Relaxed surfaces of MoCoB (Pnma)

Miller indices refer to the conventional cell with roughly a = 5.7 Å, b = 3.2 Å, c = 6.6 Å. A slab's termination, or an adsorbate's site, needn't be the most stable one. Unless it was free, the lattice is the bulk crystal's, which may come from another functional.

A (210) slab (20 B, 20 Co and 20 Mo atoms), relaxed in r2SCAN:
60
Lattice="6.5647 0 0 0 8.6103 0 0 0 24.3937" pbc="T T F"
B 2.463 2.267 7.417
B 0.819 6.573 7.417
Mo 2.097 0.021 7.629
Mo 1.186 4.326 7.629
Co 0.439 1.915 7.905
Co 2.843 6.22 7.905
Co 3.64 3.873 8.007
Co 6.207 8.178 8.007
Mo 4.421 1.453 8.368
B 5.669 3.437 8.353
Mo 5.426 5.758 8.368
B 4.178 7.742 8.353
B 0.818 0.428 9.448
B 2.464 4.733 9.448
Mo 2.146 2.391 9.69
Mo 1.136 6.696 9.69
Co 0.371 4.225 9.957
Co 2.911 8.53 9.957
Co 6.185 1.939 10.141
Co 3.662 6.244 10.141
Mo 4.435 3.803 10.458
Mo 5.412 8.108 10.458
B 4.107 1.461 10.679
B 5.74 5.766 10.679
B 0.811 2.841 11.575
B 2.471 7.146 11.575
Mo 1.142 0.504 11.78
Mo 2.141 4.809 11.78
Co 2.905 2.351 12.134
Co 0.378 6.657 12.134
Co 3.66 0.062 12.26
Co 6.187 4.367 12.26
Mo 5.423 1.91 12.614
Mo 4.424 6.215 12.614
B 4.093 3.878 12.819
B 5.754 8.183 12.819
B 2.457 0.952 13.715
B 0.825 5.258 13.715
Mo 1.153 2.915 13.936
Mo 2.129 7.22 13.936
Co 0.38 0.475 14.252
Co 2.902 4.78 14.252
Co 3.654 2.493 14.437
Co 6.193 6.799 14.437
Mo 4.419 0.023 14.704
Mo 5.428 4.328 14.704
B 5.747 1.986 14.946
B 4.1 6.291 14.946
Mo 2.144 0.961 16.026
B 2.386 3.282 16.041
Mo 1.139 5.266 16.026
B 0.896 7.587 16.041
Co 0.358 2.845 16.386
Co 2.925 7.151 16.386
Co 6.125 0.498 16.488
Co 3.722 4.803 16.488
Mo 4.468 2.392 16.764
Mo 5.379 6.697 16.764
B 4.102 0.146 16.977
B 5.745 4.451 16.977

A (112) slab (20 B, 20 Co and 20 Mo atoms), relaxed in r2SCAN:
60
Lattice="6.555 0 0 3.1701 8.6374 0 0 0 24.2974" pbc="T T F"
Co 6.833 5.63 7.441
B 5.623 3.893 7.486
B 1.621 1.77 7.553
Mo 3.453 3.257 7.768
Co 3.419 0.813 7.943
Mo 8.473 7.493 7.863
Co 4.378 8.489 7.871
Mo 5.879 1.639 8.091
Mo 4.504 5.828 8.203
B 6.187 7.462 8.182
Co 7.52 3.557 8.308
B 2.237 5.25 8.299
Co 5.353 3.751 9.481
B 3.243 8.527 9.527
B 4.134 2.074 9.584
Mo 1.827 1.461 9.816
Mo 6.993 5.682 9.865
Co 2.859 6.562 9.994
Co 5.086 7.552 9.991
Mo 7.499 8.391 10.117
Mo 2.891 4.005 10.249
B 7.18 3.423 10.456
B 4.695 5.57 10.5
Co 5.976 1.721 10.588
Co 3.745 1.915 11.571
B 2.548 0.235 11.669
B 8.204 6.722 11.676
Mo 3.433 8.269 11.88
Mo 5.384 3.85 12.023
Co 7.821 4.743 12.13
Co 3.489 5.719 12.167
Mo 5.926 6.611 12.274
Mo 1.322 2.193 12.418
B 5.592 1.589 12.628
B 3.106 3.739 12.622
Co 7.565 8.546 12.727
Co 2.164 0.103 13.71
B 6.615 4.891 13.797
B 4.13 7.039 13.841
Mo 8.419 6.457 14.048
Mo 3.811 2.071 14.18
Co 6.224 2.91 14.306
Co 1.896 3.899 14.303
Mo 4.317 4.78 14.433
Mo 6.313 0.363 14.482
B 7.177 8.387 14.713
B 1.513 1.935 14.77
Co 5.957 6.71 14.816
B 2.519 5.211 15.999
Co 3.79 6.905 15.99
B 5.123 2.999 16.116
Mo 6.806 4.634 16.095
Mo 2.261 0.185 16.206
Co 4.721 1.011 16.354
Co 6.932 1.973 16.427
Mo 2.837 2.969 16.434
Mo 7.857 7.205 16.529
B 6.519 0.054 16.745
B 5.687 6.569 16.811
Co 4.477 4.832 16.857

A (001) slab (8 B, 8 Co and 8 Mo atoms), relaxed in r2SCAN:
24
Lattice="3.2233 0 0 0 5.7077 0 0 0 26.9522" pbc="T T F"
Co 0.806 0.856 7.459
B 0.806 4.384 7.921
Mo 2.417 2.781 8.075
Mo 2.417 5.547 8.987
B 0.806 1.599 9.402
Co 0.806 3.67 9.864
Co 2.417 2.042 10.549
B 2.417 4.155 11.027
Mo 0.806 0.158 11.325
Mo 0.806 3.007 12.346
B 2.417 1.287 12.649
Co 2.417 4.89 13.099
Co 0.806 0.817 13.853
B 0.806 4.42 14.303
Mo 2.417 2.701 14.606
Mo 2.417 5.55 15.627
B 0.806 1.553 15.925
Co 0.806 3.666 16.403
Co 2.417 2.038 17.088
B 2.417 4.109 17.55
Mo 0.806 0.16 17.965
Mo 0.806 2.927 18.877
B 2.417 1.324 19.032
Co 2.417 4.851 19.493

A (101) slab (12 B, 12 Co and 12 Mo atoms), relaxed in r2SCAN:
36
Lattice="3.2233 0 0 0 8.699 0 0 0 26.7667" pbc="T T F"
Co 0.806 7.686 7.361
B 2.417 3.896 7.615
Co 0.806 2.716 7.816
Mo 2.417 0.718 8.273
Mo 0.806 5.301 8.353
B 2.417 7.032 8.403
B 0.806 1.635 9.708
Mo 2.417 3.363 9.761
Mo 0.806 7.962 9.937
Co 2.417 5.979 10.31
B 0.806 4.776 10.742
Co 2.417 1.042 10.883
Co 0.806 2.693 11.606
B 2.417 7.683 11.669
Co 0.806 6.472 12.066
Mo 2.417 4.505 12.51
Mo 0.806 0.359 12.763
B 2.417 2.105 12.768
B 0.806 5.385 13.998
Mo 2.417 7.131 14.003
Mo 0.806 2.985 14.256
Co 2.417 1.018 14.7
B 0.806 8.506 15.097
Co 2.417 4.797 15.161
Co 0.806 6.448 15.884
B 2.417 2.715 16.025
Co 0.806 1.511 16.457
Mo 2.417 8.227 16.829
Mo 0.806 4.127 17.006
B 2.417 5.855 17.059
B 0.806 0.458 18.364
Mo 2.417 2.189 18.413
Mo 0.806 6.772 18.493
Co 2.417 4.774 18.95
B 0.806 3.594 19.152
Co 2.417 8.503 19.406

A (013) slab (24 B, 24 Co and 24 Mo atoms), relaxed in r2SCAN:
72
Lattice="5.7077 0 0 0 11.6878 0 0 0 24.4582" pbc="T T F"
Mo 2.682 4.783 7.486
Mo 0.172 10.627 7.486
B 1.218 1.014 7.56
B 1.636 6.858 7.56
Co 0.824 3.062 7.676
Co 2.03 8.906 7.676
Co 4.909 1.312 7.874
Co 3.652 7.156 7.874
B 4.454 3.351 7.967
B 4.108 9.195 7.967
Mo 5.589 5.371 8.138
Mo 2.973 11.215 8.138
Mo 2.717 2.131 8.98
Mo 0.137 7.975 8.98
B 1.554 4.224 9.337
B 1.3 10.068 9.337
Co 0.783 0.373 9.421
Co 2.071 6.217 9.421
B 4.407 0.62 9.727
Co 3.676 4.455 9.677
B 4.155 6.464 9.727
Co 4.885 10.299 9.677
Mo 5.548 2.697 9.966
Mo 3.013 8.541 9.966
Mo 0.148 5.311 10.892
Mo 2.706 11.155 10.892
B 1.584 1.536 11.088
B 1.269 7.38 11.088
Co 2.046 3.536 11.169
Co 0.808 9.38 11.169
Co 3.668 1.78 11.437
Co 4.893 7.624 11.437
B 4.149 3.796 11.579
B 4.413 9.64 11.579
Mo 5.548 0.023 11.76
Mo 3.013 5.867 11.76
Mo 0.159 2.644 12.699
Mo 2.695 8.487 12.699
B 1.295 4.714 12.879
B 1.559 10.558 12.879
Co 2.04 0.887 13.021
Co 0.814 6.731 13.021
Co 4.9 4.975 13.289
Co 3.662 10.818 13.289
B 4.123 1.13 13.37
B 4.438 6.974 13.37
Mo 3.002 3.199 13.567
Mo 5.559 9.043 13.567
Mo 2.695 5.814 14.492
Mo 0.159 11.658 14.492
B 1.301 2.047 14.731
B 1.553 7.891 14.731
Co 0.822 4.055 14.782
Co 2.031 9.899 14.782
Co 4.925 2.294 15.037
Co 3.637 8.138 15.037
B 4.408 4.287 15.121
B 4.154 10.131 15.121
Mo 2.99 0.536 15.478
Mo 5.571 6.38 15.478
Mo 2.735 3.14 16.32
Mo 0.119 8.984 16.32
B 1.6 5.16 16.491
B 1.254 11.004 16.491
Co 0.798 1.355 16.584
Co 2.056 7.199 16.584
Co 3.678 5.448 16.782
Co 4.884 11.292 16.782
B 4.489 1.653 16.898
B 4.072 7.497 16.898
Mo 5.536 3.728 16.973
Mo 3.026 9.572 16.973

A (102) slab (16 B, 16 Co and 16 Mo atoms), relaxed in r2SCAN:
48
Lattice="3.2233 0 0 0 13.1684 0 0 0 25.8041" pbc="T T F"
Co 0.806 11.609 7.357
Mo 2.417 0.38 7.7
Co 2.417 5.959 7.97
Mo 2.417 3.354 8.224
B 2.417 11.377 8.57
B 0.806 1.79 8.667
B 0.806 5.031 8.694
B 2.417 7.996 8.716
Mo 0.806 9.711 9.051
Co 0.806 7.073 9.327
Mo 0.806 12.798 9.661
Co 2.417 1.59 10.006
Co 0.806 3.379 10.163
Mo 2.417 5.352 10.455
Co 2.417 10.989 10.658
Mo 2.417 8.328 10.98
B 2.417 13.048 11.422
B 2.417 3.199 11.49
B 0.806 6.698 11.532
B 0.806 10.01 11.464
Mo 0.806 1.551 12.008
Co 0.806 12.046 12.161
Mo 0.806 4.523 12.579
Co 2.417 6.522 12.844
Co 0.806 8.322 12.96
Mo 2.417 10.32 13.225
Co 2.417 2.798 13.643
Mo 2.417 0.124 13.796
B 2.417 4.834 14.341
B 2.417 8.145 14.272
B 0.806 11.645 14.314
B 0.806 1.795 14.382
Mo 0.806 6.516 14.824
Co 0.806 3.855 15.146
Mo 0.806 9.492 15.349
Co 2.417 11.465 15.641
Co 0.806 0.085 15.798
Mo 2.417 2.046 16.143
Co 2.417 7.771 16.477
Mo 2.417 5.133 16.753
B 0.806 6.848 17.088
B 2.417 9.813 17.11
B 2.417 13.054 17.137
B 0.806 3.467 17.234
Mo 0.806 11.49 17.58
Co 0.806 8.885 17.834
Mo 0.806 1.295 18.105
Co 2.417 3.234 18.447

A (012) slab (20 B, 20 Co and 20 Mo atoms), relaxed in r2SCAN:
60
Lattice="5.7077 0 0 0 9.2008 0 0 0 25.5486" pbc="T T F"
Co 0.751 8.87 7.465
Mo 5.602 1.996 7.601
B 1.235 6.852 7.71
B 4.481 9.153 7.75
Mo 0.169 4.797 8.003
Co 4.895 7.188 7.955
Co 2.02 3.142 8.476
Mo 2.967 5.496 8.528
B 1.642 1.12 8.675
B 4.093 3.47 8.689
Co 3.661 1.425 8.928
Mo 2.709 8.217 8.899
Co 0.787 6.569 9.666
Mo 5.576 8.941 9.759
B 1.306 4.574 9.937
B 4.409 6.85 9.895
Mo 0.141 2.474 10.104
Co 4.886 4.869 10.231
Co 2.044 0.854 10.698
Mo 3.02 3.213 10.824
B 4.125 1.154 11.009
B 1.591 8.057 11.044
Mo 2.71 5.973 11.246
Co 3.673 8.366 11.323
Co 0.817 4.298 11.903
Mo 5.547 6.684 12.01
B 1.291 2.31 12.205
B 4.415 4.619 12.222
Mo 0.161 0.249 12.439
Co 4.893 2.632 12.517
Co 2.039 7.782 13.031
Mo 3.015 0.964 13.109
B 1.561 5.795 13.327
B 4.145 8.104 13.344
Mo 2.693 3.729 13.539
Co 3.671 6.115 13.646
Co 0.819 2.047 14.226
Mo 5.563 4.441 14.303
B 1.271 0.059 14.54
B 4.445 2.357 14.505
Mo 0.166 7.201 14.724
Co 4.898 0.358 14.85
Co 2.032 5.545 15.318
Mo 2.995 7.939 15.444
B 4.16 5.839 15.612
B 1.556 3.564 15.653
Mo 2.722 1.473 15.79
Co 3.64 3.845 15.883
Mo 5.563 2.196 16.65
Co 0.807 8.989 16.621
B 4.496 0.093 16.873
B 1.239 6.943 16.86
Mo 0.113 4.917 17.02
Co 4.874 7.272 17.072
Mo 3.022 5.616 17.545
Co 2.041 3.226 17.593
B 1.628 1.26 17.799
B 4.089 3.562 17.838
Mo 2.748 8.417 17.947
Co 3.604 1.544 18.083
